Relaxed crystal structures

Ag2CrSi (I4/mmm), relaxed in r2SCAN:
{"group": "I4/mmm", "cell": {"a": 2.823, "c": 32.065}, "sites": [["Ag", "4e", 0, 0, 0.1501], ["Ag", "4e", 0, 0, 0.2832], ["Cr", "4e", 0, 0, 0.4141], ["Si", "4e", 0, 0, 0.0364]]}

Ag2CrSi (P4mm), relaxed in r2SCAN:
{"group": "P4mm", "cell": {"a": 3.014, "c": 129.891}, "sites": [["Cr", "1a", 0, 0, 0], ["Cr", "1b", 0.5, 0.5, 0.0109], ["Cr", "1a", 0, 0, 0.0225], ["Cr", "1b", 0.5, 0.5, 0.0337], ["Cr", "1a", 0, 0, 0.0453], ["Si", "1b", 0.5, 0.5, 0.0543], ["Si", "1a", 0, 0, 0.0647], ["Cr", "1b", 0.5, 0.5, 0.0741], ["Si", "1a", 0, 0, 0.0835], ["Si", "1b", 0.5, 0.5, 0.0937], ["Cr", "1a", 0, 0, 0.1031], ["Si", "1b", 0.5, 0.5, 0.1124], ["Si", "1a", 0, 0, 0.1226], ["Cr", "1b", 0.5, 0.5, 0.132], ["Si", "1a", 0, 0, 0.1413], ["Si", "1b", 0.5, 0.5, 0.1515], ["Cr", "1a", 0, 0, 0.1609], ["Si", "1b", 0.5, 0.5, 0.1703], ["Si", "1a", 0, 0, 0.1805], ["Cr", "1b", 0.5, 0.5, 0.1898], ["Si", "1a", 0, 0, 0.1992], ["Si", "1b", 0.5, 0.5, 0.2094], ["Cr", "1a", 0, 0, 0.2188], ["Si", "1b", 0.5, 0.5, 0.2281], ["Si", "1a", 0, 0, 0.2383], ["Cr", "1b", 0.5, 0.5, 0.2477], ["Si", "1a", 0, 0, 0.2571], ["Si", "1b", 0.5, 0.5, 0.2673], ["Cr", "1a", 0, 0, 0.2766], ["Si", "1b", 0.5, 0.5, 0.286], ["Si", "1a", 0, 0, 0.2962], ["Cr", "1b", 0.5, 0.5, 0.3055], ["Si", "1a", 0, 0, 0.315], ["Si", "1b", 0.5, 0.5, 0.3254], ["Cr", "1a", 0, 0, 0.3344], ["Cr", "1b", 0.5, 0.5, 0.346], ["Cr", "1a", 0, 0, 0.3572], ["Cr", "1b", 0.5, 0.5, 0.3686], ["Cr", "1a", 0, 0, 0.3802], ["Cr", "1b", 0.5, 0.5, 0.3911], ["Ag", "1a", 0, 0, 0.4054], ["Ag", "1b", 0.5, 0.5, 0.4202], ["Ag", "1a", 0, 0, 0.4351], ["Ag", "1b", 0.5, 0.5, 0.45], ["Ag", "1a", 0, 0, 0.4649], ["Ag", "1b", 0.5, 0.5, 0.4798], ["Ag", "1a", 0, 0, 0.4946], ["Ag", "1b", 0.5, 0.5, 0.5095], ["Ag", "1a", 0, 0, 0.5244], ["Ag", "1b", 0.5, 0.5, 0.5393], ["Ag", "1a", 0, 0, 0.5541], ["Ag", "1b", 0.5, 0.5, 0.569], ["Ag", "1a", 0, 0, 0.5839], ["Ag", "1b", 0.5, 0.5, 0.5988], ["Ag", "1a", 0, 0, 0.6137], ["Ag", "1b", 0.5, 0.5, 0.6286], ["Ag", "1a", 0, 0, 0.6434], ["Ag", "1b", 0.5, 0.5, 0.6583], ["Ag", "1a", 0, 0, 0.6732], ["Ag", "1b", 0.5, 0.5, 0.6881], ["Ag", "1a", 0, 0, 0.703], ["Ag", "1b", 0.5, 0.5, 0.7178], ["Ag", "1a", 0, 0, 0.7327], ["Ag", "1b", 0.5, 0.5, 0.7476], ["Ag", "1a", 0, 0, 0.7625], ["Ag", "1b", 0.5, 0.5, 0.7774], ["Ag", "1a", 0, 0, 0.7922], ["Ag", "1b", 0.5, 0.5, 0.8071], ["Ag", "1a", 0, 0, 0.822], ["Ag", "1b", 0.5, 0.5, 0.8369], ["Ag", "1a", 0, 0, 0.8518], ["Ag", "1b", 0.5, 0.5, 0.8666], ["Ag", "1a", 0, 0, 0.8815], ["Ag", "1b", 0.5, 0.5, 0.8964], ["Ag", "1a", 0, 0, 0.9113], ["Ag", "1b", 0.5, 0.5, 0.9262], ["Ag", "1a", 0, 0, 0.941], ["Ag", "1b", 0.5, 0.5, 0.9559], ["Ag", "1a", 0, 0, 0.9708], ["Ag", "1b", 0.5, 0.5, 0.9856]]}

Ag2CrSi (P4/nmm), relaxed in r2SCAN:
{"group": "P4/nmm", "origin": 2, "cell": {"a": 2.997, "c": 130.52}, "sites": [["Si", "2c", 0.25, 0.25, 0.0051], ["Cr", "2c", 0.25, 0.25, 0.9856], ["Si", "2c", 0.25, 0.25, 0.0238], ["Si", "2c", 0.25, 0.25, 0.966], ["Cr", "2c", 0.25, 0.25, 0.0433], ["Si", "2c", 0.25, 0.25, 0.9474], ["Si", "2c", 0.25, 0.25, 0.0629], ["Cr", "2c", 0.25, 0.25, 0.9278], ["Si", "2c", 0.25, 0.25, 0.0816], ["Si", "2c", 0.25, 0.25, 0.908], ["Cr", "2c", 0.25, 0.25, 0.1009], ["Cr", "2c", 0.25, 0.25, 0.8882], ["Si", "2c", 0.25, 0.25, 0.1215], ["Cr", "2c", 0.25, 0.25, 0.8679], ["Cr", "2c", 0.25, 0.25, 0.1422], ["Si", "2c", 0.25, 0.25, 0.8475], ["Cr", "2c", 0.25, 0.25, 0.1626], ["Cr", "2c", 0.25, 0.25, 0.8272], ["Si", "2c", 0.25, 0.25, 0.1827], ["Cr", "2c", 0.25, 0.25, 0.8059], ["Ag", "2c", 0.25, 0.25, 0.2091], ["Ag", "2c", 0.25, 0.25, 0.776], ["Ag", "2c", 0.25, 0.25, 0.2389], ["Ag", "2c", 0.25, 0.25, 0.7462], ["Ag", "2c", 0.25, 0.25, 0.2688], ["Ag", "2c", 0.25, 0.25, 0.7163], ["Ag", "2c", 0.25, 0.25, 0.2986], ["Ag", "2c", 0.25, 0.25, 0.6865], ["Ag", "2c", 0.25, 0.25, 0.3284], ["Ag", "2c", 0.25, 0.25, 0.6567], ["Ag", "2c", 0.25, 0.25, 0.3583], ["Ag", "2c", 0.25, 0.25, 0.6268], ["Ag", "2c", 0.25, 0.25, 0.3881], ["Ag", "2c", 0.25, 0.25, 0.597], ["Ag", "2c", 0.25, 0.25, 0.4179], ["Ag", "2c", 0.25, 0.25, 0.5671], ["Ag", "2c", 0.25, 0.25, 0.4478], ["Ag", "2c", 0.25, 0.25, 0.5373], ["Ag", "2c", 0.25, 0.25, 0.4776], ["Ag", "2c", 0.25, 0.25, 0.5075]]}

Ag2CrSi (P4mm), relaxed in r2SCAN:
{"group": "P4mm", "cell": {"a": 3.011, "c": 123.67}, "sites": [["Cr", "1a", 0, 0, 0], ["Cr", "1b", 0.5, 0.5, 0.0114], ["Cr", "1a", 0, 0, 0.0236], ["Cr", "1b", 0.5, 0.5, 0.0355], ["Cr", "1a", 0, 0, 0.0475], ["Cr", "1b", 0.5, 0.5, 0.0595], ["Cr", "1a", 0, 0, 0.0714], ["Cr", "1b", 0.5, 0.5, 0.0834], ["Cr", "1a", 0, 0, 0.0952], ["Cr", "1b", 0.5, 0.5, 0.1074], ["Si", "1a", 0, 0, 0.1168], ["Si", "1b", 0.5, 0.5, 0.1278], ["Cr", "1a", 0, 0, 0.1377], ["Si", "1b", 0.5, 0.5, 0.1475], ["Si", "1a", 0, 0, 0.1582], ["Cr", "1b", 0.5, 0.5, 0.1681], ["Si", "1a", 0, 0, 0.1779], ["Si", "1b", 0.5, 0.5, 0.1886], ["Cr", "1a", 0, 0, 0.1985], ["Si", "1b", 0.5, 0.5, 0.2083], ["Si", "1a", 0, 0, 0.2191], ["Cr", "1b", 0.5, 0.5, 0.2289], ["Si", "1a", 0, 0, 0.2387], ["Si", "1b", 0.5, 0.5, 0.2495], ["Cr", "1a", 0, 0, 0.2593], ["Si", "1b", 0.5, 0.5, 0.2692], ["Si", "1a", 0, 0, 0.2799], ["Cr", "1b", 0.5, 0.5, 0.2897], ["Si", "1a", 0, 0, 0.2996], ["Si", "1b", 0.5, 0.5, 0.3103], ["Cr", "1a", 0, 0, 0.3201], ["Si", "1b", 0.5, 0.5, 0.33], ["Si", "1a", 0, 0, 0.3407], ["Cr", "1b", 0.5, 0.5, 0.3505], ["Si", "1a", 0, 0, 0.3605], ["Si", "1b", 0.5, 0.5, 0.3712], ["Cr", "1a", 0, 0, 0.3808], ["Si", "1b", 0.5, 0.5, 0.3909], ["Ag", "1a", 0, 0, 0.4054], ["Ag", "1b", 0.5, 0.5, 0.4214], ["Ag", "1a", 0, 0, 0.4371], ["Ag", "1b", 0.5, 0.5, 0.4527], ["Ag", "1a", 0, 0, 0.4684], ["Ag", "1b", 0.5, 0.5, 0.484], ["Ag", "1a", 0, 0, 0.4997], ["Ag", "1b", 0.5, 0.5, 0.5153], ["Ag", "1a", 0, 0, 0.531], ["Ag", "1b", 0.5, 0.5, 0.5466], ["Ag", "1a", 0, 0, 0.5623], ["Ag", "1b", 0.5, 0.5, 0.578], ["Ag", "1a", 0, 0, 0.5936], ["Ag", "1b", 0.5, 0.5, 0.6093], ["Ag", "1a", 0, 0, 0.6249], ["Ag", "1b", 0.5, 0.5, 0.6406], ["Ag", "1a", 0, 0, 0.6562], ["Ag", "1b", 0.5, 0.5, 0.6719], ["Ag", "1a", 0, 0, 0.6875], ["Ag", "1b", 0.5, 0.5, 0.7032], ["Ag", "1a", 0, 0, 0.7188], ["Ag", "1b", 0.5, 0.5, 0.7345], ["Ag", "1a", 0, 0, 0.7501], ["Ag", "1b", 0.5, 0.5, 0.7658], ["Ag", "1a", 0, 0, 0.7815], ["Ag", "1b", 0.5, 0.5, 0.7971], ["Ag", "1a", 0, 0, 0.8128], ["Ag", "1b", 0.5, 0.5, 0.8284], ["Ag", "1a", 0, 0, 0.8441], ["Ag", "1b", 0.5, 0.5, 0.8597], ["Ag", "1a", 0, 0, 0.8754], ["Ag", "1b", 0.5, 0.5, 0.891], ["Ag", "1a", 0, 0, 0.9067], ["Ag", "1b", 0.5, 0.5, 0.9223], ["Ag", "1a", 0, 0, 0.938], ["Ag", "1b", 0.5, 0.5, 0.9536], ["Ag", "1a", 0, 0, 0.9693], ["Ag", "1b", 0.5, 0.5, 0.9849]]}

Ag2CrSi (F-43m), relaxed in r2SCAN:
{"group": "F-43m", "cell": {"a": 6.354}, "sites": [["Si", "4a", 0, 0, 0], ["Ag", "4b", 0.5, 0.5, 0.5], ["Cr", "4c", 0.25, 0.25, 0.25], ["Ag", "4d", 0.75, 0.75, 0.75]]}

CrSi (Cmcm), relaxed in r2SCAN:
{"group": "Cmcm", "cell": {"a": 3.337, "b": 8.708, "c": 3.603}, "sites": [["Cr", "4c", 0, 0.1369, 0.25], ["Si", "4c", 0, 0.4118, 0.25]]}

Ag2CrSi (P4mm), no spin, relaxed in r2SCAN:
{"group": "P4mm", "cell": {"a": 2.988, "c": 129.625}, "sites": [["Cr", "1a", 0, 0, 0], ["Cr", "1b", 0.5, 0.5, 0.009], ["Cr", "1a", 0, 0, 0.0199], ["Cr", "1b", 0.5, 0.5, 0.0303], ["Cr", "1a", 0, 0, 0.0412], ["Si", "1b", 0.5, 0.5, 0.0502], ["Si", "1a", 0, 0, 0.0607], ["Cr", "1b", 0.5, 0.5, 0.0702], ["Si", "1a", 0, 0, 0.0795], ["Si", "1b", 0.5, 0.5, 0.0899], ["Cr", "1a", 0, 0, 0.0993], ["Si", "1b", 0.5, 0.5, 0.1087], ["Si", "1a", 0, 0, 0.119], ["Cr", "1b", 0.5, 0.5, 0.1284], ["Si", "1a", 0, 0, 0.1378], ["Si", "1b", 0.5, 0.5, 0.1481], ["Cr", "1a", 0, 0, 0.1575], ["Si", "1b", 0.5, 0.5, 0.1669], ["Si", "1a", 0, 0, 0.1772], ["Cr", "1b", 0.5, 0.5, 0.1866], ["Si", "1a", 0, 0, 0.196], ["Si", "1b", 0.5, 0.5, 0.2063], ["Cr", "1a", 0, 0, 0.2157], ["Si", "1b", 0.5, 0.5, 0.2251], ["Si", "1a", 0, 0, 0.2355], ["Cr", "1b", 0.5, 0.5, 0.2448], ["Si", "1a", 0, 0, 0.2543], ["Si", "1b", 0.5, 0.5, 0.2646], ["Cr", "1a", 0, 0, 0.2739], ["Si", "1b", 0.5, 0.5, 0.2834], ["Si", "1a", 0, 0, 0.2937], ["Cr", "1b", 0.5, 0.5, 0.303], ["Si", "1a", 0, 0, 0.3125], ["Si", "1b", 0.5, 0.5, 0.323], ["Cr", "1a", 0, 0, 0.3321], ["Cr", "1b", 0.5, 0.5, 0.3428], ["Cr", "1a", 0, 0, 0.3536], ["Cr", "1b", 0.5, 0.5, 0.3638], ["Cr", "1a", 0, 0, 0.375], ["Cr", "1b", 0.5, 0.5, 0.3839], ["Ag", "1a", 0, 0, 0.3981], ["Ag", "1b", 0.5, 0.5, 0.4131], ["Ag", "1a", 0, 0, 0.4283], ["Ag", "1b", 0.5, 0.5, 0.4433], ["Ag", "1a", 0, 0, 0.4584], ["Ag", "1b", 0.5, 0.5, 0.4735], ["Ag", "1a", 0, 0, 0.4885], ["Ag", "1b", 0.5, 0.5, 0.5036], ["Ag", "1a", 0, 0, 0.5187], ["Ag", "1b", 0.5, 0.5, 0.5338], ["Ag", "1a", 0, 0, 0.5488], ["Ag", "1b", 0.5, 0.5, 0.5639], ["Ag", "1a", 0, 0, 0.579], ["Ag", "1b", 0.5, 0.5, 0.594], ["Ag", "1a", 0, 0, 0.6091], ["Ag", "1b", 0.5, 0.5, 0.6242], ["Ag", "1a", 0, 0, 0.6393], ["Ag", "1b", 0.5, 0.5, 0.6543], ["Ag", "1a", 0, 0, 0.6694], ["Ag", "1b", 0.5, 0.5, 0.6845], ["Ag", "1a", 0, 0, 0.6995], ["Ag", "1b", 0.5, 0.5, 0.7146], ["Ag", "1a", 0, 0, 0.7297], ["Ag", "1b", 0.5, 0.5, 0.7447], ["Ag", "1a", 0, 0, 0.7598], ["Ag", "1b", 0.5, 0.5, 0.7749], ["Ag", "1a", 0, 0, 0.7899], ["Ag", "1b", 0.5, 0.5, 0.805], ["Ag", "1a", 0, 0, 0.8201], ["Ag", "1b", 0.5, 0.5, 0.8352], ["Ag", "1a", 0, 0, 0.8502], ["Ag", "1b", 0.5, 0.5, 0.8653], ["Ag", "1a", 0, 0, 0.8803], ["Ag", "1b", 0.5, 0.5, 0.8954], ["Ag", "1a", 0, 0, 0.9105], ["Ag", "1b", 0.5, 0.5, 0.9256], ["Ag", "1a", 0, 0, 0.9407], ["Ag", "1b", 0.5, 0.5, 0.9557], ["Ag", "1a", 0, 0, 0.9708], ["Ag", "1b", 0.5, 0.5, 0.9858]]}

Ag2CrSi (P4/nmm), relaxed in r2SCAN:
{"group": "P4/nmm", "origin": 2, "cell": {"a": 3.009, "c": 78.135}, "sites": [["Ag", "2c", 0.25, 0.25, 0.0124], ["Ag", "2c", 0.25, 0.25, 0.062], ["Ag", "2c", 0.25, 0.25, 0.1116], ["Ag", "2c", 0.25, 0.25, 0.1612], ["Ag", "2c", 0.25, 0.25, 0.2108], ["Ag", "2c", 0.25, 0.25, 0.2605], ["Ag", "2c", 0.25, 0.25, 0.7148], ["Ag", "2c", 0.25, 0.25, 0.7644], ["Ag", "2c", 0.25, 0.25, 0.814], ["Ag", "2c", 0.25, 0.25, 0.8636], ["Ag", "2c", 0.25, 0.25, 0.9132], ["Ag", "2c", 0.25, 0.25, 0.9628], ["Cr", "2c", 0.25, 0.25, 0.3086], ["Cr", "2c", 0.25, 0.25, 0.3755], ["Cr", "2c", 0.25, 0.25, 0.4716], ["Cr", "2c", 0.25, 0.25, 0.509], ["Cr", "2c", 0.25, 0.25, 0.5763], ["Cr", "2c", 0.25, 0.25, 0.6728], ["Si", "2c", 0.25, 0.25, 0.3425], ["Si", "2c", 0.25, 0.25, 0.408], ["Si", "2c", 0.25, 0.25, 0.4393], ["Si", "2c", 0.25, 0.25, 0.5434], ["Si", "2c", 0.25, 0.25, 0.609], ["Si", "2c", 0.25, 0.25, 0.6402]]}
